Relaxed structures from a DFT study of a free-standing 2.39 nm thick (0001) film of MoP (P-6m2); 15 atomic layers, both faces Mo-terminated

They can include metastable forms, forms that only their symmetry keeps from distorting, and reference structures, such as a clean host or a free molecule. Many lattices were held, and may come from another functional.

A film (8 Mo and 7 P atoms), relaxed in PBEsol:
15
Lattice="3.2359 0 0 1.618 2.8024 0 0 0 37.3" pbc="T T F"
Mo 0 0 7.709
P 1.618 0.934 9.095
Mo 0 0 10.754
P 1.618 0.934 12.318
Mo 0 0 13.913
P 1.618 0.934 15.491
Mo 0 0 17.071
P 1.618 0.934 18.65
Mo 0 0 20.229
P 1.618 0.934 21.809
Mo 0 0 23.387
P 1.618 0.934 24.982
Mo 0 0 26.546
P 1.618 0.934 28.205
Mo 0 0 29.591

A film (8 Mo and 7 P atoms), relaxed in r2SCAN:
15
Lattice="3.2359 0 0 1.618 2.8024 0 0 0 37.3" pbc="T T F"
Mo 0 0 7.611
P 1.618 0.934 9.003
Mo 0 0 10.688
P 1.618 0.934 12.262
Mo 0 0 13.874
P 1.618 0.934 15.465
Mo 0 0 17.058
P 1.618 0.934 18.65
Mo 0 0 20.242
P 1.618 0.934 21.835
Mo 0 0 23.426
P 1.618 0.934 25.038
Mo 0 0 26.612
P 1.618 0.934 28.297
Mo 0 0 29.689
